Relaxed structures from a DFT study of one Nb atom on free-standing monolayer 1H-MoSe2 with two Se vacancies, one in each face and as close as they can be

They can include metastable forms and reference structures, such as a clean host or a free molecule. Learned potentials proposed many of the starting structures, and made any amorphous part.

A slab (Mo27NbSe52, net moment 3 μB), relaxed in r2SCAN+rVV10:
80
Lattice="14.8664 8.5831 0 -14.8664 8.5831 0 0 0 17" pbc="T T F"
Se 1.605 2.919 6.769
Se 3.3 5.753 6.849
Se -11.64 8.597 6.844
Se -3.324 11.445 6.849
Se -1.719 14.331 6.767
Se 1.608 14.383 6.845
Se -1.574 2.766 6.88
Se -4.925 2.853 6.892
Se 4.941 2.867 6.854
Se -6.619 5.724 6.888
Se -3.296 5.687 6.882
Se -0.011 5.739 6.864
Se 6.603 5.744 6.861
Se 9.897 5.737 6.863
Se -9.945 5.751 6.896
Se -8.299 8.593 6.878
Se -4.974 8.571 6.875
Se -1.664 8.59 6.861
Se 1.653 8.612 6.86
Se 4.963 8.62 6.875
Se 8.299 8.608 6.882
Se 11.688 8.576 6.878
Se -6.623 11.443 6.859
Se -0.004 11.469 6.854
Se 3.282 11.489 6.878
Se 6.607 11.467 6.888
Mo 1.587 1.045 8.466
Mo -6.597 3.818 8.545
Mo -3.258 3.772 8.539
Mo 0.021 3.815 8.51
Mo 3.286 3.834 8.49
Mo 6.595 3.828 8.513
Mo -11.626 6.723 8.531
Mo -8.284 6.693 8.542
Mo -4.955 6.664 8.537
Mo -1.657 6.683 8.524
Mo 1.648 6.7 8.512
Mo 4.95 6.698 8.517
Mo 8.258 6.69 8.523
Mo -6.632 9.541 8.527
Mo -3.317 9.544 8.517
Mo 9.978 9.532 8.538
Mo -9.968 9.556 8.522
Mo -0.009 9.556 8.513
Mo 3.295 9.571 8.528
Mo 6.625 9.556 8.536
Mo -4.97 12.403 8.511
Mo -1.67 12.419 8.489
Mo 4.936 12.425 8.542
Mo 1.614 12.454 8.522
Mo -3.288 15.254 8.51
Mo -0.108 15.289 8.465
Mo -1.462 0.849 8.567
Se -1.558 2.768 10.205
Se -4.922 2.851 10.191
Se 1.64 2.864 10.174
Se 4.932 2.888 10.159
Se -6.615 5.731 10.196
Se -3.286 5.698 10.186
Se 0.002 5.734 10.168
Se 3.295 5.735 10.164
Se 6.599 5.737 10.174
Se 9.909 5.728 10.167
Se -9.955 5.757 10.187
Nb -14.576 8.425 10.233
Se -11.69 8.622 10.215
Se -8.302 8.609 10.186
Se -4.966 8.586 10.179
Se -1.66 8.597 10.174
Se 1.642 8.604 10.175
Se 4.955 8.605 10.179
Se 8.295 8.594 10.186
Se 11.694 8.561 10.205
Se -6.622 11.455 10.175
Se -3.311 11.459 10.163
Se -0.027 11.467 10.159
Se 3.267 11.484 10.186
Se 6.603 11.461 10.196
Se -1.653 14.33 10.173
Se 1.561 14.416 10.214

A slab (Mo27NbSe52, net moment 3 μB), relaxed in r2SCAN+rVV10:
80
Lattice="14.8664 8.5831 0 -14.8664 8.5831 0 0 0 17" pbc="T T F"
Se -1.617 2.816 6.846
Se 1.615 2.816 6.846
Se -11.545 8.545 6.768
Se 11.542 8.544 6.768
Se -8.242 8.596 6.85
Se 8.24 8.596 6.85
Se -4.946 2.876 6.855
Se 4.943 2.876 6.855
Se -9.91 5.734 6.864
Se -6.59 5.74 6.86
Se -3.285 5.713 6.879
Se -0.001 5.71 6.895
Se 3.282 5.713 6.879
Se 6.588 5.74 6.86
Se 9.908 5.735 6.864
Se -4.929 8.604 6.875
Se -1.641 8.604 6.888
Se 1.638 8.604 6.888
Se 4.926 8.603 6.875
Se -6.6 11.461 6.861
Se -3.271 11.499 6.882
Se -0.001 11.507 6.891
Se 3.268 11.498 6.882
Se 6.598 11.461 6.861
Se -1.605 14.449 6.877
Se 1.602 14.449 6.877
Mo -6.605 3.828 8.514
Mo -3.284 3.785 8.523
Mo -0.001 3.768 8.531
Mo 3.281 3.785 8.523
Mo 6.603 3.828 8.514
Mo -11.559 6.724 8.509
Mo -8.248 6.692 8.512
Mo -4.939 6.683 8.528
Mo -1.647 6.678 8.542
Mo 1.644 6.678 8.542
Mo 4.936 6.683 8.528
Mo 8.246 6.692 8.512
Mo 11.558 6.724 8.51
Mo -13.178 9.462 8.467
Mo -9.912 9.542 8.49
Mo 9.91 9.542 8.491
Mo 13.175 9.462 8.467
Mo -6.599 9.553 8.518
Mo -3.287 9.574 8.537
Mo -0.001 9.576 8.545
Mo 3.284 9.574 8.537
Mo 6.597 9.553 8.518
Mo -4.953 12.421 8.524
Mo 4.95 12.421 8.523
Mo -1.632 12.49 8.538
Mo 1.629 12.49 8.538
Mo -0.002 15.508 8.564
Nb -0.002 0.363 10.232
Se -1.612 2.76 10.216
Se 1.609 2.76 10.216
Se -9.908 5.749 10.167
Se -6.602 5.735 10.175
Se -3.296 5.702 10.186
Se -0.001 5.699 10.187
Se 3.293 5.702 10.186
Se 6.6 5.735 10.175
Se 9.906 5.749 10.167
Se -11.575 8.6 10.174
Se -8.26 8.6 10.164
Se -4.945 8.603 10.18
Se -1.648 8.604 10.196
Se 1.646 8.603 10.196
Se 4.943 8.603 10.18
Se 8.258 8.6 10.164
Se 11.573 8.601 10.175
Se -9.91 11.44 10.16
Se 9.907 11.441 10.16
Se -6.607 11.461 10.175
Se -3.285 11.502 10.186
Se -0.001 11.511 10.191
Se 3.283 11.502 10.186
Se 6.605 11.461 10.175
Se -1.613 14.463 10.204
Se 1.611 14.463 10.203

A slab (Mo27NbSe52, net moment 3 μB), relaxed in r2SCAN+rVV10:
80
Lattice="14.8664 8.5831 0 -14.8664 8.5831 0 0 0 17" pbc="T T F"
Se -1.609 2.908 6.769
Se -3.304 5.742 6.849
Se 11.637 8.586 6.846
Se 3.321 11.435 6.849
Se 1.715 14.32 6.768
Se -1.612 14.371 6.847
Se 1.57 2.756 6.88
Se 4.921 2.842 6.891
Se -4.944 2.856 6.855
Se -9.901 5.726 6.864
Se -6.607 5.733 6.861
Se 0.007 5.728 6.864
Se 3.293 5.677 6.882
Se 6.615 5.714 6.888
Se 9.942 5.741 6.896
Se -11.693 8.565 6.878
Se -8.303 8.597 6.882
Se -4.967 8.609 6.875
Se -1.657 8.601 6.86
Se 1.66 8.579 6.861
Se 4.971 8.561 6.875
Se 8.295 8.583 6.879
Se 6.62 11.432 6.86
Se -6.611 11.457 6.888
Se -3.286 11.478 6.879
Se 0.001 11.458 6.855
Mo -1.589 1.035 8.467
Mo -6.598 3.817 8.514
Mo -3.289 3.823 8.49
Mo -0.025 3.805 8.51
Mo 3.254 3.761 8.538
Mo 6.593 3.807 8.545
Mo -8.261 6.679 8.523
Mo -4.954 6.687 8.517
Mo -1.652 6.689 8.512
Mo 1.653 6.672 8.524
Mo 4.951 6.654 8.536
Mo 8.28 6.682 8.543
Mo 11.622 6.712 8.532
Mo -9.982 9.521 8.538
Mo -6.628 9.545 8.536
Mo 0.006 9.545 8.514
Mo 3.314 9.533 8.518
Mo 6.629 9.53 8.528
Mo 9.965 9.545 8.523
Mo -3.299 9.56 8.528
Mo -4.94 12.414 8.543
Mo -1.617 12.443 8.523
Mo 1.666 12.407 8.49
Mo 4.967 12.392 8.512
Mo 3.284 15.243 8.51
Mo 0.105 15.276 8.466
Mo -13.409 9.422 8.567
Se 1.555 2.759 10.205
Se 4.918 2.84 10.19
Se -4.935 2.877 10.16
Se -1.643 2.853 10.175
Se -6.603 5.727 10.174
Se -3.299 5.725 10.164
Se -0.006 5.724 10.168
Se 3.283 5.688 10.186
Se 6.611 5.72 10.196
Se 9.951 5.746 10.188
Se -11.698 8.551 10.205
Se -8.299 8.583 10.186
Se -4.959 8.594 10.179
Se -1.646 8.593 10.175
Se 1.657 8.586 10.174
Se 4.962 8.575 10.179
Se 8.298 8.598 10.186
Se 11.687 8.611 10.216
Se -6.607 11.45 10.196
Se 3.308 11.448 10.164
Se 6.618 11.445 10.175
Se -3.271 11.473 10.186
Se 0.024 11.456 10.16
Se 1.65 14.318 10.174
Se 4.955 14.3 10.168
Se -1.565 14.403 10.216
Nb -0.293 16.995 10.232

A slab (Mo27NbSe52, net moment 3 μB), relaxed in r2SCAN+rVV10:
80
Lattice="14.8664 8.5831 0 -14.8664 8.5831 0 0 0 17" pbc="T T F"
Se -11.317 8.477 6.684
Se 11.312 8.477 6.685
Se -1.664 2.764 6.85
Se 1.662 2.761 6.85
Se -9.852 5.689 6.847
Se -6.561 5.704 6.837
Se -3.283 5.696 6.843
Se 3.28 5.694 6.843
Se 6.559 5.703 6.838
Se 9.851 5.689 6.848
Se -0.001 5.753 6.809
Se -8.139 8.551 6.826
Se -4.89 8.586 6.839
Se -1.634 8.608 6.844
Se 1.632 8.608 6.844
Se 4.887 8.584 6.839
Se 8.135 8.55 6.827
Se -9.881 11.414 6.847
Se -6.595 11.429 6.836
Se 6.593 11.428 6.836
Se 9.877 11.414 6.848
Se -3.275 11.498 6.841
Se 3.275 11.495 6.841
Se -0.001 11.531 6.856
Se -1.618 14.486 6.873
Se 1.623 14.48 6.867
Nb -0.008 1.095 8.501
Mo -3.327 3.787 8.499
Mo 3.324 3.785 8.499
Mo -0.001 3.915 8.5
Mo -11.465 6.717 8.499
Mo -8.191 6.658 8.499
Mo -4.913 6.671 8.499
Mo -1.635 6.677 8.499
Mo 1.633 6.677 8.499
Mo 4.911 6.67 8.5
Mo 8.189 6.657 8.5
Mo 11.461 6.719 8.5
Mo -12.652 9.399 8.498
Mo 12.64 9.405 8.5
Mo -9.769 9.481 8.499
Mo -6.538 9.524 8.499
Mo 6.535 9.524 8.499
Mo 9.764 9.482 8.5
Mo -3.267 9.575 8.499
Mo -0.001 9.588 8.499
Mo 3.265 9.573 8.499
Mo -8.253 12.381 8.499
Mo -4.966 12.381 8.499
Mo 4.964 12.381 8.499
Mo 8.25 12.382 8.499
Mo -1.652 12.503 8.499
Mo 1.651 12.501 8.499
Mo 0.012 15.494 8.5
Se 1.661 2.759 10.149
Se -0.001 11.531 10.142
Se -1.618 14.485 10.126
Se 1.623 14.479 10.131
Se -1.665 2.765 10.15
Se -9.852 5.689 10.151
Se -6.561 5.704 10.16
Se -3.284 5.696 10.155
Se 3.28 5.694 10.156
Se 6.559 5.703 10.161
Se 9.85 5.688 10.152
Se -0.001 5.753 10.19
Se -8.139 8.551 10.171
Se -4.89 8.586 10.159
Se -1.634 8.609 10.154
Se 1.632 8.608 10.154
Se 4.887 8.584 10.16
Se 8.135 8.55 10.172
Se -9.88 11.414 10.151
Se -6.595 11.429 10.163
Se 6.593 11.429 10.163
Se 9.877 11.415 10.151
Se -3.275 11.497 10.157
Se 3.274 11.496 10.157
Se -11.318 8.478 10.312
Se 11.312 8.477 10.316

A slab (Mo27NbSe52, net moment 3 μB), relaxed in r2SCAN+rVV10:
80
Lattice="14.8664 8.5831 0 -14.8664 8.5831 0 0 0 17" pbc="T T F"
Se 11.219 8.487 6.439
Se 9.79 5.657 6.658
Se -11.573 8.526 6.73
Se 8.145 8.586 6.747
Se -3.272 11.504 6.746
Se -1.501 14.546 6.684
Se -4.92 2.931 6.801
Se 4.87 2.856 6.842
Se -9.877 5.707 6.795
Se -6.592 5.734 6.794
Se 6.526 5.706 6.803
Se -8.272 8.586 6.786
Se -4.946 8.609 6.773
Se -1.635 8.588 6.812
Se 1.648 8.574 6.836
Se 4.91 8.559 6.827
Se -6.658 11.442 6.772
Se 3.307 11.447 6.811
Se 6.605 11.441 6.806
Se 0.035 11.487 6.777
Se 1.713 14.341 6.762
Se 3.24 5.65 6.888
Se -3.258 5.701 6.867
Se -0.014 5.679 6.899
Se 1.528 2.742 6.995
Se -1.567 2.521 7.353
Mo 13.493 8.518 7.536
Mo 11.456 6.64 8.232
Mo 9.839 9.568 8.337
Mo -8.241 6.681 8.449
Mo 8.238 6.667 8.401
Mo -6.611 9.55 8.431
Mo -3.297 9.597 8.421
Mo -4.971 12.425 8.392
Mo -1.606 12.504 8.381
Mo 0.263 15.406 8.447
Mo 3.245 3.74 8.55
Mo -6.604 3.824 8.46
Mo 6.574 3.803 8.461
Mo -11.521 6.663 8.46
Mo -4.955 6.718 8.452
Mo -1.644 6.716 8.527
Mo 1.628 6.692 8.532
Mo 4.914 6.657 8.499
Mo -13.18 9.248 8.495
Mo -9.925 9.514 8.458
Mo 6.58 9.529 8.464
Mo 0 9.588 8.458
Mo 3.296 9.552 8.483
Mo 1.667 12.44 8.46
Mo 4.967 12.396 8.464
Mo -3.346 3.865 8.603
Mo -0.023 3.937 8.717
Nb -0.624 1.216 9.532
Se 11.851 8.67 9.62
Se 9.94 5.758 10.035
Se -3.265 11.546 10.037
Se -1.596 14.479 9.958
Se -9.868 5.714 10.119
Se -6.598 5.744 10.111
Se 6.616 5.719 10.108
Se -8.244 8.59 10.104
Se -4.948 8.649 10.089
Se 1.638 8.647 10.146
Se 4.942 8.582 10.141
Se 8.292 8.569 10.067
Se -1.67 8.68 10.12
Se -9.913 11.407 10.144
Se 6.609 11.441 10.12
Se 9.868 11.401 10.133
Se -6.593 11.462 10.083
Se -0.026 11.532 10.082
Se 3.303 11.472 10.128
Se 3.278 5.687 10.179
Se -3.361 5.843 10.173
Se -11.533 8.521 10.169
Se 1.709 14.357 10.19
Se 1.555 2.627 10.267
Se 0.007 5.88 10.275
Se -1.753 3.27 10.561

A slab (Mo27NbSe52, net moment 3 μB), relaxed in r2SCAN+rVV10:
80
Lattice="14.8664 8.5831 0 -14.8664 8.5831 0 0 0 17" pbc="T T F"
Se -1.686 3.229 6.636
Se 1.808 14.161 6.725
Se 1.517 2.823 6.847
Se -4.947 2.921 6.849
Se -9.895 5.718 6.843
Se 3.282 5.71 6.846
Se 6.607 5.725 6.846
Se 9.899 5.723 6.815
Se -6.634 5.763 6.841
Se 0.001 5.85 6.841
Se -3.367 5.883 6.829
Se -8.363 8.609 6.846
Se 1.677 8.612 6.836
Se 5.001 8.556 6.84
Se -5.027 8.66 6.836
Se -1.677 8.652 6.839
Se 0.027 11.432 6.848
Se 3.385 11.38 6.821
Se 6.635 11.439 6.839
Se -6.656 11.469 6.845
Se -3.324 11.468 6.835
Se -1.609 14.282 6.819
Se 4.875 2.846 6.851
Se -11.815 8.571 6.892
Se 8.331 8.609 6.852
Se 11.736 8.615 6.853
Mo 1.325 0.968 8.5
Nb -1.752 1.639 8.5
Mo -6.608 3.844 8.5
Mo 3.224 3.794 8.5
Mo 6.554 3.818 8.5
Mo -3.36 4.008 8.5
Mo -0.045 3.952 8.5
Mo -8.285 6.699 8.5
Mo 1.663 6.733 8.5
Mo 4.955 6.66 8.5
Mo 8.287 6.685 8.5
Mo -5.012 6.775 8.5
Mo -1.685 6.769 8.5
Mo 13.932 8.072 8.5
Mo -10.044 9.526 8.5
Mo 0.009 9.549 8.5
Mo 3.358 9.513 8.5
Mo 6.648 9.53 8.5
Mo -6.689 9.572 8.5
Mo -3.351 9.583 8.5
Mo 9.983 9.593 8.5
Mo 1.759 12.302 8.5
Mo -4.977 12.422 8.5
Mo -1.654 12.369 8.5
Mo 4.985 12.377 8.5
Mo 0.248 14.82 8.5
Mo -3.351 15.21 8.5
Mo 3.285 15.189 8.5
Se 4.875 2.846 10.149
Se -11.815 8.571 10.108
Se 8.331 8.609 10.148
Se 11.736 8.615 10.147
Se 1.517 2.823 10.153
Se -4.947 2.921 10.151
Se -9.895 5.718 10.157
Se 3.282 5.71 10.154
Se 6.607 5.725 10.154
Se 9.899 5.723 10.185
Se -6.634 5.763 10.159
Se 0.001 5.85 10.159
Se -3.367 5.883 10.171
Se -8.363 8.609 10.154
Se 1.677 8.612 10.164
Se 5.001 8.556 10.16
Se -5.027 8.66 10.164
Se -1.677 8.652 10.161
Se 0.027 11.432 10.152
Se 3.385 11.38 10.179
Se 6.635 11.439 10.161
Se -6.656 11.469 10.155
Se -3.324 11.468 10.165
Se -1.609 14.283 10.181
Se 1.808 14.161 10.275
Se -1.686 3.229 10.364
